Relaxed crystal structures

Mg3MnS4 (P-43m), relaxed in r2SCAN+rVV10:
{"group": "P-43m", "cell": {"a": 5.627}, "sites": [["Mg", "3c", 0, 0.5, 0.5], ["Mn", "1a", 0, 0, 0], ["S", "4e", 0.2483, 0.2483, 0.2483]]}

MgMnGe (P4/nmm), relaxed in r2SCAN+rVV10:
{"group": "P4/nmm", "origin": 2, "cell": {"a": 3.994, "c": 6.522}, "sites": [["Mn", "2a", 0.75, 0.25, 0], ["Ge", "2c", 0.25, 0.25, 0.2448], ["Mg", "2c", 0.25, 0.25, 0.6626]]}

MgMn2As2 (P-3m1), relaxed in r2SCAN+rVV10:
{"group": "P-3m1", "cell": {"a": 4.104, "c": 6.6}, "sites": [["Mg", "1a", 0, 0, 0], ["Mn", "2d", "1/3", "2/3", 0.63], ["As", "2d", "1/3", "2/3", 0.2394]]}

MgMn4Ni5 (Cmmm), relaxed in r2SCAN+rVV10:
{"group": "Cmmm", "cell": {"a": 3.689, "b": 17.884, "c": 3.675}, "sites": [["Mg", "2a", 0, 0, 0], ["Ni", "2c", 0.5, 0, 0.5], ["Ni", "4i", 0, 0.401, 0], ["Ni", "4j", 0, 0.0988, 0.5], ["Mn", "4i", 0, 0.1916, 0], ["Mn", "4j", 0, 0.3073, 0.5]]}

MgMn2Ni6 (Fmmm), relaxed in r2SCAN+rVV10:
{"group": "Fmmm", "cell": {"a": 3.729, "b": 11.171, "c": 10.141}, "sites": [["Mg", "4a", 0, 0, 0], ["Mn", "8h", 0, 0.3339, 0], ["Ni", "8i", 0, 0, 0.3233], ["Ni", "16m", 0, 0.3301, 0.3283]]}

MnNi2 (I4/mmm), relaxed in r2SCAN+rVV10:
{"group": "I4/mmm", "cell": {"a": 2.544, "c": 10.366}, "sites": [["Mn", "2a", 0, 0, 0], ["Ni", "4e", 0, 0, 0.3299]]}

MnC3S (C2/m), relaxed in r2SCAN+rVV10:
{"group": "C2/m", "cell": {"a": 7.303, "b": 4.217, "c": 9.849, "beta": 102.66}, "sites": [["Mn", "4i", 0.2074, 0, 0.6068], ["C", "4g", 0, 0.1665, 0], ["C", "8j", 0.1666, 0.3333, 0], ["S", "4i", 0.1162, 0, 0.3518]]}

MnC6S (Amm2), relaxed in r2SCAN+rVV10:
{"group": "Amm2", "cell": {"a": 6.947, "b": 4.222, "c": 7.307}, "sites": [["Mn", "2a", 0, 0, 0], ["C", "4e", 0.5, 0.1664, 0.3323], ["C", "4e", 0.5, 0.1667, 0.6661], ["C", "4e", 0.5, 0.1669, 0.9991], ["S", "2a", 0, 0, 0.3315]]}

Ni4MnS4 (P-42m), relaxed in r2SCAN+rVV10:
{"group": "P-42m", "cell": {"a": 5.132, "c": 5.42}, "sites": [["Mn", "1a", 0, 0, 0], ["Ni", "1b", 0.5, 0.5, 0.5], ["Ni", "1c", 0, 0, 0.5], ["Ni", "2f", 0.5, 0, 0.5], ["S", "4n", 0.2533, 0.2533, 0.2503]]}

MnC3S (C2/m), relaxed in r2SCAN:
{"group": "C2/m", "cell": {"a": 7.315, "b": 4.223, "c": 10.374, "beta": 104.26}, "sites": [["Mn", "4i", 0.2003, 0, 0.5964], ["C", "4g", 0, 0.1665, 0], ["C", "8j", 0.1666, 0.3333, 0.0001], ["S", "4i", 0.1164, 0, 0.3562]]}
